Relaxed structures from a DFT study of interstitial C at the (113) twin boundary in C54 TiSi2

They can include metastable forms and reference structures, such as a clean host or a free molecule. Learned potentials proposed many of the starting structures, and made any amorphous part.

A periodic cell (CSi96Ti48), relaxed in r2SCAN with the first 20 atoms held:
145
Lattice="9.5151 0 0 3.6002 7.5218 0 0 0 28.5201" pbc="T T T"
Si 4.846 6.03 0.62
Si 9.604 6.03 0.62
Si 2.332 2.714 0.798
Si 7.089 2.714 0.798
Si 7.17 7.119 0.988
Si 11.927 7.119 0.988
Ti 4.736 3.611 1.325
Ti 9.494 3.611 1.325
Ti 1.089 0.76 1.959
Ti 5.847 0.76 1.959
Si 5.851 3.106 26.731
Si 10.609 3.106 26.731
Si 4.641 5.986 26.879
Si 9.398 5.986 26.879
Ti 3.598 1.864 27.319
Ti 8.355 1.864 27.319
Si 1.187 0.91 28.019
Si 5.945 0.91 28.019
Ti 2.397 4.916 28.019
Ti 7.155 4.916 28.019
Si 2.345 4.867 2.131
Si 7.104 4.867 2.13
Si 3.523 1.892 2.759
Si 8.281 1.891 2.759
Si 4.788 5.921 3.012
Si 9.548 5.921 3.012
Si 5.928 3.069 3.503
Si 10.685 3.069 3.506
Ti 11.893 7.05 3.665
Ti 7.136 7.051 3.664
Ti 3.53 4.156 4.3
Ti 8.288 4.156 4.299
Si 1.122 0.714 4.491
Si 5.88 0.715 4.49
Si 5.927 5.314 5.117
Si 10.684 5.312 5.119
Si 3.569 1.808 5.263
Si 8.328 1.808 5.263
Si 3.595 6.42 5.834
Si 8.354 6.422 5.829
Ti 5.93 2.949 6.039
Ti 10.689 2.946 6.044
Ti 2.347 0.046 6.622
Ti 7.105 0.044 6.619
Si 3.53 4.107 6.843
Si 8.29 4.111 6.839
Si 4.703 1.195 7.407
Si 9.46 1.19 7.413
Si 5.968 5.207 7.604
Si 10.735 5.205 7.612
Si 2.396 2.306 8.171
Si 7.156 2.305 8.156
Ti 3.566 6.359 8.377
Ti 8.324 6.366 8.369
Ti 4.752 3.446 8.985
Ti 9.51 3.442 8.983
Si 5.915 7.516 9.16
Si 10.683 7.518 9.162
Si 2.343 4.609 9.806
Si 7.107 4.604 9.772
Si 4.779 1.08 9.915
Si 9.544 1.075 9.929
Si 4.796 5.711 10.504
Si 9.56 5.707 10.474
Ti 2.364 2.253 10.711
Ti 7.122 2.256 10.679
Ti 7.138 6.82 11.274
Ti 11.922 6.818 11.305
Si 4.748 3.449 11.564
Si 9.489 3.43 11.555
Si 5.974 0.467 12.045
Si 1.182 0.464 12.098
Si 7.214 4.396 12.345
Si 2.52 4.409 12.446
Si 3.736 1.504 12.62
Si 8.445 1.518 12.611
Ti 4.765 5.642 13.048
Ti 9.483 5.656 13.033
Si 11.93 6.636 13.747
Si 7.037 6.699 13.711
Ti 5.969 2.563 13.763
Ti 10.71 2.617 13.754
C 8.523 6.177 14.738
Si 3.546 1.517 14.886
Si 8.31 1.533 14.872
Si 10.833 4.815 15.045
Si 5.947 4.785 15.087
Si 1.184 0.392 15.231
Si 5.951 0.261 15.274
Ti 3.629 3.885 15.633
Ti 8.396 4.034 15.556
Ti 12.038 6.767 16.221
Ti 7.247 6.755 16.267
Si 6.008 2.643 16.413
Si 10.775 2.647 16.399
Si 4.817 5.615 17.06
Si 9.679 5.607 17.106
Si 3.558 1.609 17.297
Si 8.322 1.592 17.286
Si 2.423 4.458 17.795
Si 7.191 4.455 17.779
Ti 1.222 0.466 17.934
Ti 5.984 0.468 17.958
Ti 4.823 3.364 18.585
Ti 9.587 3.356 18.584
Si 7.24 6.798 18.81
Si 11.993 6.806 18.77
Si 2.429 2.201 19.408
Si 7.193 2.203 19.405
Si 4.796 5.709 19.556
Si 9.542 5.706 19.575
Si 4.765 1.095 20.126
Si 9.528 1.093 20.116
Ti 2.431 4.568 20.335
Ti 7.189 4.564 20.329
Ti 6.011 7.471 20.918
Ti 10.771 7.471 20.911
Si 4.827 3.407 21.126
Si 9.585 3.405 21.127
Si 3.657 6.324 21.7
Si 8.406 6.324 21.711
Si 2.383 2.306 21.9
Si 7.139 2.307 21.898
Si 5.96 5.21 22.452
Si 10.719 5.207 22.453
Ti 4.787 1.153 22.668
Ti 9.546 1.152 22.662
Ti 3.603 4.068 23.266
Ti 8.361 4.067 23.269
Si 6.035 7.515 23.455
Si 10.793 7.516 23.451
Si 6.004 2.904 24.076
Si 10.761 2.903 24.078
Si 3.577 6.434 24.214
Si 8.336 6.433 24.218
Si 3.554 1.799 24.788
Si 8.312 1.8 24.786
Ti 6.004 5.25 24.984
Ti 10.762 5.251 24.984
Ti 1.201 0.698 25.591
Ti 5.961 0.698 25.589
Si 3.617 4.06 25.834
Si 8.374 4.059 25.834
Si 7.154 7.058 26.38
Si 11.913 7.058 26.377

A periodic cell (CSi96Ti48), relaxed in r2SCAN with the first 20 atoms held:
145
Lattice="9.5151 0 0 3.6002 7.5218 0 0 0 28.5201" pbc="T T T"
Si 4.846 6.03 0.62
Si 9.604 6.03 0.62
Si 2.332 2.714 0.798
Si 7.089 2.714 0.798
Si 7.17 7.119 0.988
Si 11.927 7.119 0.988
Ti 4.736 3.611 1.325
Ti 9.494 3.611 1.325
Ti 1.089 0.76 1.959
Ti 5.847 0.76 1.959
Si 5.851 3.106 26.731
Si 10.609 3.106 26.731
Si 4.641 5.986 26.879
Si 9.398 5.986 26.879
Ti 3.598 1.864 27.319
Ti 8.355 1.864 27.319
Si 1.187 0.91 28.019
Si 5.945 0.91 28.019
Ti 2.397 4.916 28.019
Ti 7.155 4.916 28.019
Si 2.342 4.867 2.13
Si 7.097 4.867 2.131
Si 3.52 1.892 2.759
Si 8.277 1.893 2.759
Si 4.782 5.921 3.012
Si 9.536 5.924 3.01
Si 5.919 3.07 3.508
Si 10.678 3.069 3.506
Ti 7.125 7.051 3.666
Ti 11.885 7.052 3.667
Ti 3.52 4.159 4.301
Ti 8.278 4.16 4.301
Si 1.11 0.716 4.493
Si 5.866 0.718 4.49
Si 5.912 5.316 5.122
Si 10.674 5.315 5.11
Si 3.551 1.808 5.263
Si 8.312 1.812 5.264
Si 3.579 6.425 5.842
Si 8.336 6.426 5.836
Ti 5.911 2.95 6.046
Ti 10.667 2.951 6.041
Ti 2.328 0.046 6.629
Ti 7.085 0.056 6.621
Si 3.511 4.11 6.837
Si 8.262 4.113 6.844
Si 4.684 1.193 7.412
Si 9.433 1.2 7.42
Si 5.954 5.208 7.615
Si 10.68 5.221 7.587
Si 2.38 2.292 8.153
Si 7.131 2.312 8.172
Ti 3.551 6.366 8.386
Ti 8.296 6.365 8.377
Ti 4.726 3.45 8.978
Ti 9.482 3.455 8.988
Si 7.055 0.001 9.159
Si 5.884 7.513 9.182
Si 2.327 4.586 9.675
Si 7.058 4.623 9.804
Si 4.745 1.08 9.922
Si 9.52 1.084 9.934
Si 9.514 5.73 10.502
Si 4.747 5.697 10.56
Ti 2.321 2.244 10.684
Ti 7.082 2.265 10.713
Ti 7.125 6.805 11.311
Ti 11.861 6.855 11.306
Si 4.717 3.402 11.533
Si 9.456 3.466 11.57
Si 1.154 0.43 12.136
Si 5.909 0.475 12.074
Si 2.293 4.458 12.137
Si 7.198 4.402 12.432
Si 3.651 1.487 12.618
Si 8.444 1.561 12.635
Ti 9.43 5.67 13.05
Ti 4.513 5.537 13.17
Ti 5.933 2.59 13.762
Ti 1.322 2.672 13.772
Si 6.981 6.617 13.757
Si 11.719 6.784 13.764
C 2.928 4.15 13.852
Si 3.578 1.424 14.889
Si 8.286 1.508 14.909
Si 6.055 4.798 15.08
Si 10.828 4.894 15.064
Si 1.213 0.388 15.268
Si 5.961 0.383 15.277
Ti 8.44 3.91 15.611
Ti 3.667 3.84 15.673
Ti 7.348 6.724 16.225
Ti 12.104 6.788 16.253
Si 6.085 2.633 16.409
Si 1.316 2.655 16.438
Si 4.892 5.64 17.04
Si 9.656 5.616 17.067
Si 3.598 1.561 17.296
Si 8.373 1.604 17.309
Si 2.454 4.47 17.819
Si 7.232 4.45 17.788
Ti 1.26 0.47 17.956
Ti 6.025 0.463 17.954
Ti 4.864 3.354 18.576
Ti 9.623 3.365 18.592
Si 7.268 6.795 18.772
Si 12.028 6.804 18.79
Si 2.468 2.203 19.407
Si 7.222 2.201 19.413
Si 4.824 5.705 19.55
Si 9.58 5.708 19.563
Si 4.796 1.087 20.118
Si 9.561 1.092 20.128
Ti 2.459 4.566 20.346
Ti 7.214 4.565 20.331
Ti 6.043 7.465 20.912
Ti 10.798 7.47 20.916
Si 4.85 3.406 21.125
Si 9.608 3.407 21.132
Si 3.685 6.324 21.703
Si 8.437 6.32 21.706
Si 2.404 2.301 21.9
Si 7.163 2.303 21.902
Si 5.984 5.205 22.452
Si 10.74 5.207 22.459
Ti 4.806 1.149 22.663
Ti 9.564 1.15 22.669
Ti 3.623 4.066 23.267
Ti 8.379 4.066 23.269
Si 6.049 7.513 23.453
Si 10.808 7.514 23.455
Si 6.019 2.904 24.077
Si 10.777 2.904 24.077
Si 3.589 6.432 24.215
Si 8.347 6.431 24.216
Si 3.568 1.797 24.785
Si 8.326 1.798 24.787
Ti 6.013 5.25 24.986
Ti 10.77 5.25 24.988
Ti 1.213 0.698 25.589
Ti 5.971 0.697 25.59
Si 3.621 4.058 25.835
Si 8.379 4.058 25.835
Si 7.16 7.058 26.378
Si 11.919 7.058 26.379

A periodic cell (CSi96Ti48), relaxed in r2SCAN with the first 20 atoms held:
145
Lattice="9.5151 0 0 3.6002 7.5218 0 0 0 28.5201" pbc="T T T"
Si 4.846 6.03 0.62
Si 9.604 6.03 0.62
Si 2.332 2.714 0.798
Si 7.089 2.714 0.798
Si 7.17 7.119 0.988
Si 11.927 7.119 0.988
Ti 4.736 3.611 1.325
Ti 9.494 3.611 1.325
Ti 1.089 0.76 1.959
Ti 5.847 0.76 1.959
Si 5.851 3.106 26.731
Si 10.609 3.106 26.731
Si 4.641 5.986 26.879
Si 9.398 5.986 26.879
Ti 3.598 1.864 27.319
Ti 8.355 1.864 27.319
Si 1.187 0.91 28.019
Si 5.945 0.91 28.019
Ti 2.397 4.916 28.019
Ti 7.155 4.916 28.019
Si 2.355 4.869 2.13
Si 7.112 4.869 2.128
Si 3.528 1.895 2.758
Si 8.285 1.895 2.759
Si 4.801 5.927 3.012
Si 9.559 5.927 3.012
Si 5.935 3.076 3.501
Si 10.693 3.075 3.502
Ti 7.15 7.056 3.663
Ti 11.908 7.056 3.665
Ti 3.544 4.164 4.298
Ti 8.3 4.164 4.296
Si 1.143 0.722 4.489
Si 5.901 0.723 4.487
Si 5.944 5.324 5.119
Si 10.702 5.322 5.118
Si 3.59 1.818 5.26
Si 8.351 1.82 5.261
Si 3.617 6.432 5.832
Si 8.373 6.433 5.827
Ti 5.958 2.96 6.037
Ti 10.717 2.959 6.039
Ti 2.373 0.058 6.619
Ti 7.13 0.058 6.613
Si 3.567 4.118 6.84
Si 8.323 4.123 6.834
Si 4.733 1.205 7.401
Si 9.489 1.207 7.41
Si 6.01 5.223 7.609
Si 10.77 5.225 7.606
Si 2.429 2.323 8.161
Si 7.189 2.325 8.153
Ti 3.608 6.379 8.376
Ti 8.365 6.378 8.368
Ti 4.79 3.46 8.981
Ti 9.547 3.465 8.974
Si 7.118 0.021 9.147
Si 2.367 0.013 9.162
Si 2.404 4.62 9.786
Si 7.154 4.632 9.79
Si 4.813 1.091 9.915
Si 9.595 1.107 9.921
Si 4.855 5.727 10.491
Si 9.619 5.728 10.48
Ti 2.406 2.28 10.694
Ti 7.166 2.285 10.681
Ti 11.974 6.85 11.245
Ti 7.189 6.83 11.315
Si 9.56 3.469 11.532
Si 4.77 3.462 11.562
Si 5.965 0.504 12.04
Si 1.262 0.486 12.094
Si 7.307 4.407 12.439
Si 2.542 4.456 12.434
Si 3.74 1.532 12.614
Si 8.475 1.559 12.614
Ti 4.83 5.65 13.018
Ti 9.632 5.697 13.049
Si 12.209 6.825 13.675
Ti 5.997 2.583 13.759
Ti 10.729 2.649 13.758
Si 7.247 6.567 13.768
C 10.678 6.469 14.625
Si 3.525 1.449 14.873
Si 8.316 1.597 14.882
Si 6.011 4.794 15.057
Si 1.177 0.36 15.226
Si 10.721 4.727 15.208
Si 5.956 0.339 15.25
Ti 3.618 3.85 15.625
Ti 8.355 3.915 15.665
Ti 7.214 6.752 16.245
Ti 11.996 6.77 16.226
Si 1.235 2.556 16.436
Si 6.034 2.651 16.42
Si 4.815 5.59 17.032
Si 9.5 5.593 17.139
Si 3.537 1.581 17.277
Si 8.284 1.588 17.298
Si 2.384 4.43 17.774
Si 7.154 4.449 17.822
Ti 1.189 0.427 17.942
Ti 5.94 0.455 17.96
Ti 4.789 3.341 18.582
Ti 9.558 3.338 18.602
Si 7.2 6.79 18.779
Si 11.957 6.778 18.787
Si 2.407 2.175 19.402
Si 7.162 2.193 19.411
Si 4.748 5.694 19.541
Si 9.516 5.686 19.586
Si 4.739 1.078 20.124
Si 9.49 1.075 20.118
Ti 2.395 4.545 20.323
Ti 7.153 4.557 20.346
Ti 5.98 7.453 20.912
Ti 10.74 7.46 20.916
Si 4.797 3.394 21.126
Si 9.558 3.385 21.137
Si 3.626 6.306 21.698
Si 8.377 6.315 21.712
Si 2.355 2.292 21.895
Si 7.113 2.295 21.903
Si 5.928 5.199 22.457
Si 10.692 5.198 22.45
Ti 4.766 1.142 22.666
Ti 9.525 1.138 22.664
Ti 3.579 4.058 23.268
Ti 8.336 4.061 23.27
Si 6.019 7.506 23.453
Si 10.776 7.506 23.454
Si 5.983 2.896 24.078
Si 10.743 2.894 24.075
Si 3.563 6.427 24.213
Si 8.321 6.429 24.218
Si 3.538 1.795 24.788
Si 8.296 1.796 24.786
Ti 5.996 5.245 24.985
Ti 10.753 5.243 24.982
Ti 1.189 0.695 25.59
Ti 5.947 0.695 25.591
Si 3.613 4.057 25.834
Si 8.371 4.057 25.834
Si 7.148 7.056 26.378
Si 11.907 7.055 26.377

A periodic cell (CSi96Ti48), relaxed in r2SCAN with the first 20 atoms held:
145
Lattice="9.5151 0 0 3.6002 7.5218 0 0 0 28.5201" pbc="T T T"
Si 4.846 6.03 0.62
Si 9.604 6.03 0.62
Si 2.332 2.714 0.798
Si 7.089 2.714 0.798
Si 7.17 7.119 0.988
Si 11.927 7.119 0.988
Ti 4.736 3.611 1.325
Ti 9.494 3.611 1.325
Ti 1.089 0.76 1.959
Ti 5.847 0.76 1.959
Si 5.851 3.106 26.731
Si 10.609 3.106 26.731
Si 4.641 5.986 26.879
Si 9.398 5.986 26.879
Ti 3.598 1.864 27.319
Ti 8.355 1.864 27.319
Si 1.187 0.91 28.019
Si 5.945 0.91 28.019
Ti 2.397 4.916 28.019
Ti 7.155 4.916 28.019
Si 2.338 4.87 2.128
Si 7.096 4.87 2.129
Si 3.519 1.899 2.759
Si 8.276 1.901 2.759
Si 4.775 5.929 3.011
Si 9.531 5.929 3.01
Si 5.915 3.08 3.506
Si 10.672 3.08 3.505
Ti 7.118 7.061 3.661
Ti 11.877 7.063 3.661
Ti 3.513 4.17 4.298
Ti 8.27 4.171 4.302
Si 1.103 0.729 4.489
Si 5.857 0.729 4.489
Si 5.905 5.334 5.12
Si 10.664 5.333 5.114
Si 3.54 1.823 5.261
Si 8.296 1.827 5.263
Si 3.566 6.447 5.83
Si 8.323 6.443 5.834
Ti 5.896 2.97 6.04
Ti 10.657 2.971 6.037
Ti 2.315 0.069 6.628
Ti 7.07 0.07 6.619
Si 3.491 4.139 6.835
Si 8.251 4.133 6.843
Si 4.665 1.22 7.412
Si 9.424 1.226 7.411
Si 5.936 5.236 7.612
Si 10.681 5.234 7.598
Si 2.354 2.339 8.161
Si 7.112 2.338 8.163
Ti 3.521 6.401 8.364
Ti 8.277 6.393 8.376
Ti 4.706 3.477 8.969
Ti 9.462 3.482 8.993
Si 2.277 0.03 9.18
Si 7.016 0.029 9.154
Si 2.299 4.65 9.763
Si 7.054 4.651 9.809
Si 4.726 1.103 9.922
Si 9.478 1.121 9.913
Si 9.485 5.748 10.516
Si 4.733 5.753 10.49
Ti 2.293 2.291 10.674
Ti 7.055 2.297 10.686
Ti 11.837 6.889 11.288
Ti 7.085 6.858 11.361
Si 4.648 3.486 11.509
Si 9.424 3.483 11.581
Si 1.117 0.482 12.104
Si 5.875 0.511 12.086
Si 2.392 4.495 12.274
Si 7.156 4.434 12.438
Si 3.66 1.533 12.59
Si 8.363 1.571 12.617
Ti 4.653 5.65 13.018
Ti 9.415 5.688 13.06
Si 11.747 6.661 13.716
Ti 5.796 2.649 13.781
Ti 1.284 2.663 13.752
Si 7.007 6.634 13.826
C 3.556 2.402 14.16
Si 0.894 0.11 14.734
Si 8.316 1.501 14.906
Si 5.997 4.815 15.047
Si 10.813 4.863 15.016
Si 6.01 0.338 15.325
Si 2.85 1.207 15.378
Ti 3.658 3.753 15.634
Ti 8.415 3.905 15.62
Ti 12.096 6.754 16.215
Ti 7.419 6.608 16.301
Si 6.087 2.604 16.424
Si 10.754 2.802 16.45
Si 4.904 5.582 17.046
Si 9.717 5.568 17.057
Si 8.379 1.572 17.307
Si 3.762 1.428 17.481
Si 2.51 4.433 17.828
Si 7.243 4.397 17.815
Ti 1.294 0.426 17.926
Ti 6.078 0.402 17.993
Ti 4.892 3.329 18.605
Ti 9.647 3.324 18.608
Si 7.301 6.729 18.826
Si 12.068 6.766 18.782
Si 2.474 2.174 19.403
Si 7.25 2.165 19.429
Si 4.847 5.681 19.562
Si 9.605 5.668 19.572
Si 4.82 1.056 20.147
Si 9.595 1.056 20.117
Ti 2.487 4.535 20.35
Ti 7.239 4.529 20.353
Ti 6.066 7.443 20.927
Ti 10.824 7.438 20.918
Si 4.877 3.375 21.146
Si 9.64 3.373 21.147
Si 3.709 6.298 21.712
Si 8.462 6.294 21.719
Si 2.425 2.278 21.915
Si 7.181 2.272 21.917
Si 6.001 5.187 22.464
Si 10.759 5.188 22.462
Ti 4.822 1.129 22.679
Ti 9.583 1.129 22.67
Ti 8.395 4.048 23.272
Ti 3.639 4.052 23.275
Si 6.065 7.498 23.464
Si 10.825 7.494 23.46
Si 6.033 2.892 24.085
Si 10.793 2.891 24.08
Si 3.599 6.418 24.222
Si 8.359 6.414 24.225
Si 3.577 1.788 24.791
Si 8.337 1.787 24.787
Ti 6.021 5.24 24.994
Ti 10.78 5.239 24.995
Ti 1.221 0.69 25.591
Ti 5.979 0.69 25.591
Si 3.628 4.052 25.839
Si 8.386 4.051 25.837
Si 7.164 7.055 26.383
Si 11.922 7.055 26.384

A periodic cell (CSi96Ti48), relaxed in r2SCAN with the first 20 atoms held:
145
Lattice="9.5151 0 0 3.6002 7.5218 0 0 0 28.5201" pbc="T T T"
Si 4.846 6.03 0.62
Si 9.604 6.03 0.62
Si 2.332 2.714 0.798
Si 7.089 2.714 0.798
Si 7.17 7.119 0.988
Si 11.927 7.119 0.988
Ti 4.736 3.611 1.325
Ti 9.494 3.611 1.325
Ti 1.089 0.76 1.959
Ti 5.847 0.76 1.959
Si 5.851 3.106 26.731
Si 10.609 3.106 26.731
Si 4.641 5.986 26.879
Si 9.398 5.986 26.879
Ti 3.598 1.864 27.319
Ti 8.355 1.864 27.319
Si 1.187 0.91 28.019
Si 5.945 0.91 28.019
Ti 2.397 4.916 28.019
Ti 7.155 4.916 28.019
Si 2.363 4.87 2.13
Si 7.119 4.87 2.132
Si 3.532 1.9 2.765
Si 8.289 1.901 2.763
Si 4.814 5.931 3.016
Si 9.57 5.932 3.015
Si 5.944 3.08 3.509
Si 10.703 3.083 3.502
Ti 7.167 7.059 3.67
Ti 11.924 7.062 3.666
Ti 3.554 4.171 4.299
Ti 8.313 4.172 4.303
Si 1.164 0.732 4.491
Si 5.923 0.728 4.495
Si 5.96 5.327 5.124
Si 10.719 5.337 5.123
Si 3.62 1.829 5.269
Si 8.376 1.826 5.266
Si 3.634 6.448 5.832
Si 8.395 6.443 5.841
Ti 10.744 2.975 6.041
Ti 5.991 2.965 6.057
Ti 2.394 0.072 6.625
Ti 7.155 0.08 6.638
Si 3.6 4.137 6.836
Si 8.35 4.131 6.848
Si 4.763 1.218 7.43
Si 9.519 1.227 7.413
Si 6.051 5.234 7.617
Si 10.809 5.249 7.613
Si 2.466 2.35 8.155
Si 7.225 2.338 8.206
Ti 3.651 6.403 8.369
Ti 8.407 6.39 8.383
Ti 4.818 3.479 8.979
Ti 9.595 3.487 8.974
Si 2.418 0.042 9.153
Si 7.179 0.024 9.198
Si 7.19 4.614 9.806
Si 2.441 4.681 9.794
Si 4.902 1.113 9.949
Si 9.58 1.138 9.932
Si 9.654 5.745 10.485
Si 4.897 5.751 10.461
Ti 2.465 2.331 10.672
Ti 7.248 2.27 10.785
Ti 7.252 6.839 11.302
Ti 11.995 6.906 11.402
Si 9.602 3.44 11.529
Si 4.82 3.499 11.529
Si 1.392 0.486 11.865
Si 6.04 0.5 12.175
Si 2.643 4.463 12.444
Si 7.381 4.422 12.47
Si 3.796 1.546 12.618
Ti 9.676 5.647 12.96
Ti 4.898 5.742 12.965
Si 8.452 1.967 13.084
C 0.344 0.403 13.432
Ti 1.299 2.648 13.717
Ti 5.915 2.699 13.717
Si 7.349 6.582 13.751
Si 12.167 6.448 13.958
Si 3.414 1.5 14.877
Si 5.981 4.855 15.021
Si 10.612 4.815 15.103
Si 9.355 7.063 15.137
Si 1.114 0.437 15.262
Si 7.343 1.277 15.255
Ti 8.287 3.771 15.453
Ti 3.515 4.003 15.488
Ti 7.043 6.784 16.228
Si 10.646 2.65 16.369
Si 5.776 2.753 16.357
Ti 11.86 6.706 16.385
Si 4.738 5.579 17.047
Si 9.406 5.503 17.089
Si 3.471 1.576 17.276
Si 8.337 1.557 17.323
Si 7.082 4.398 17.727
Si 2.325 4.405 17.774
Ti 1.112 0.432 17.918
Ti 5.883 0.419 17.873
Ti 4.733 3.328 18.572
Ti 9.498 3.33 18.588
Si 7.152 6.762 18.756
Si 11.889 6.762 18.836
Si 2.347 2.164 19.397
Si 7.099 2.169 19.358
Si 4.706 5.676 19.539
Si 9.454 5.689 19.567
Si 4.69 1.061 20.086
Si 9.433 1.069 20.12
Ti 2.35 4.533 20.321
Ti 7.113 4.536 20.295
Ti 5.939 7.443 20.898
Ti 10.687 7.453 20.919
Si 4.767 3.379 21.111
Si 9.521 3.378 21.127
Si 3.585 6.298 21.697
Si 8.336 6.292 21.703
Si 2.322 2.284 21.892
Si 7.081 2.297 21.881
Si 5.9 5.192 22.434
Si 10.653 5.194 22.446
Ti 4.736 1.134 22.643
Ti 9.491 1.135 22.656
Ti 3.552 4.052 23.257
Ti 8.307 4.054 23.265
Si 5.994 7.499 23.441
Si 10.752 7.503 23.451
Si 5.965 2.886 24.064
Si 10.719 2.887 24.071
Si 3.543 6.423 24.209
Si 8.302 6.423 24.212
Si 3.519 1.792 24.78
Si 8.273 1.795 24.785
Ti 5.981 5.239 24.973
Ti 10.739 5.239 24.978
Ti 1.173 0.692 25.586
Ti 5.928 0.694 25.587
Si 3.609 4.055 25.828
Si 8.364 4.056 25.832
Si 7.138 7.05 26.375
Si 11.896 7.052 26.372

A periodic cell (CSi96Ti48), relaxed in r2SCAN with the first 20 atoms held:
145
Lattice="9.5151 0 0 3.6002 7.5218 0 0 0 28.5201" pbc="T T T"
Si 4.846 6.03 0.62
Si 9.604 6.03 0.62
Si 2.332 2.714 0.798
Si 7.089 2.714 0.798
Si 7.17 7.119 0.988
Si 11.927 7.119 0.988
Ti 4.736 3.611 1.325
Ti 9.494 3.611 1.325
Ti 1.089 0.76 1.959
Ti 5.847 0.76 1.959
Si 5.851 3.106 26.731
Si 10.609 3.106 26.731
Si 4.641 5.986 26.879
Si 9.398 5.986 26.879
Ti 3.598 1.864 27.319
Ti 8.355 1.864 27.319
Si 1.187 0.91 28.019
Si 5.945 0.91 28.019
Ti 2.397 4.916 28.019
Ti 7.155 4.916 28.019
Si 2.35 4.869 2.133
Si 7.106 4.869 2.133
Si 3.524 1.9 2.764
Si 8.282 1.901 2.763
Si 4.794 5.929 3.016
Si 9.549 5.929 3.015
Si 5.927 3.08 3.512
Si 10.684 3.082 3.511
Ti 7.141 7.06 3.67
Ti 11.9 7.062 3.668
Ti 3.531 4.171 4.308
Ti 8.289 4.171 4.308
Si 1.133 0.729 4.497
Si 5.886 0.729 4.497
Si 5.929 5.332 5.129
Si 10.689 5.333 5.123
Si 3.577 1.824 5.271
Si 8.336 1.826 5.271
Si 3.6 6.45 5.841
Si 8.354 6.443 5.844
Ti 5.939 2.969 6.054
Ti 10.699 2.971 6.054
Ti 2.351 0.074 6.641
Ti 7.108 0.075 6.636
Si 3.536 4.141 6.846
Si 8.299 4.132 6.853
Si 4.706 1.22 7.425
Si 9.462 1.231 7.43
Si 5.99 5.238 7.621
Si 10.734 5.238 7.607
Si 2.408 2.34 8.194
Si 7.164 2.338 8.184
Ti 3.583 6.403 8.385
Ti 8.338 6.392 8.387
Ti 4.755 3.479 8.977
Ti 9.521 3.482 9.002
Si 2.342 0.047 9.192
Si 7.087 0.031 9.179
Si 2.384 4.632 9.763
Si 7.12 4.644 9.802
Si 4.798 1.108 9.942
Si 9.578 1.114 9.948
Si 9.563 5.748 10.508
Si 4.797 5.771 10.518
Ti 7.126 2.283 10.733
Ti 2.379 2.291 10.752
Ti 7.163 6.845 11.337
Ti 11.921 6.877 11.324
Si 4.917 3.541 11.448
Si 9.48 3.475 11.572
Si 5.919 0.516 12.122
Si 1.196 0.465 12.167
Si 2.274 4.563 12.244
Si 7.27 4.409 12.472
Si 8.501 1.568 12.665
Si 3.686 1.448 12.77
C 3.66 3.455 12.969
Ti 9.507 5.68 13.043
Ti 4.705 5.578 13.053
Ti 1.331 2.639 13.743
Ti 5.853 2.66 13.77
Si 7.142 6.527 13.798
Si 11.893 6.678 13.763
Si 8.171 1.476 14.919
Si 3.38 1.316 15.001
Si 6.001 4.823 15.101
Si 10.768 4.834 15.052
Si 1.112 0.316 15.203
Si 5.919 0.34 15.232
Ti 3.618 3.82 15.497
Ti 8.365 3.908 15.562
Ti 12.016 6.752 16.227
Ti 7.264 6.699 16.284
Si 5.975 2.618 16.388
Si 10.743 2.627 16.365
Si 4.798 5.584 17.028
Si 9.602 5.588 17.038
Si 3.575 1.543 17.336
Si 8.313 1.579 17.296
Si 2.43 4.406 17.745
Si 7.173 4.407 17.774
Ti 1.205 0.441 17.929
Ti 5.968 0.436 17.934
Ti 4.821 3.331 18.576
Ti 9.582 3.334 18.563
Si 7.225 6.767 18.787
Si 11.98 6.768 18.757
Si 2.41 2.179 19.396
Si 7.173 2.176 19.398
Si 4.779 5.684 19.537
Si 9.534 5.681 19.539
Si 4.753 1.069 20.114
Si 9.512 1.068 20.106
Ti 2.419 4.545 20.306
Ti 7.174 4.541 20.32
Ti 6 7.448 20.905
Ti 10.76 7.445 20.898
Si 4.815 3.387 21.118
Si 9.576 3.384 21.111
Si 3.647 6.3 21.69
Si 8.405 6.301 21.693
Si 2.374 2.289 21.891
Si 7.13 2.285 21.891
Si 5.95 5.192 22.443
Si 10.71 5.19 22.439
Ti 4.778 1.135 22.656
Ti 9.537 1.136 22.652
Ti 3.595 4.055 23.26
Ti 8.354 4.053 23.257
Si 6.03 7.502 23.447
Si 10.787 7.501 23.443
Si 5.997 2.892 24.069
Si 10.755 2.891 24.067
Si 3.571 6.424 24.206
Si 8.328 6.422 24.208
Si 3.548 1.792 24.783
Si 8.306 1.791 24.78
Ti 5.999 5.242 24.978
Ti 10.757 5.241 24.977
Ti 1.197 0.692 25.586
Ti 5.955 0.692 25.586
Si 3.617 4.055 25.83
Si 8.375 4.055 25.829
Si 7.153 7.053 26.372
Si 11.911 7.053 26.371
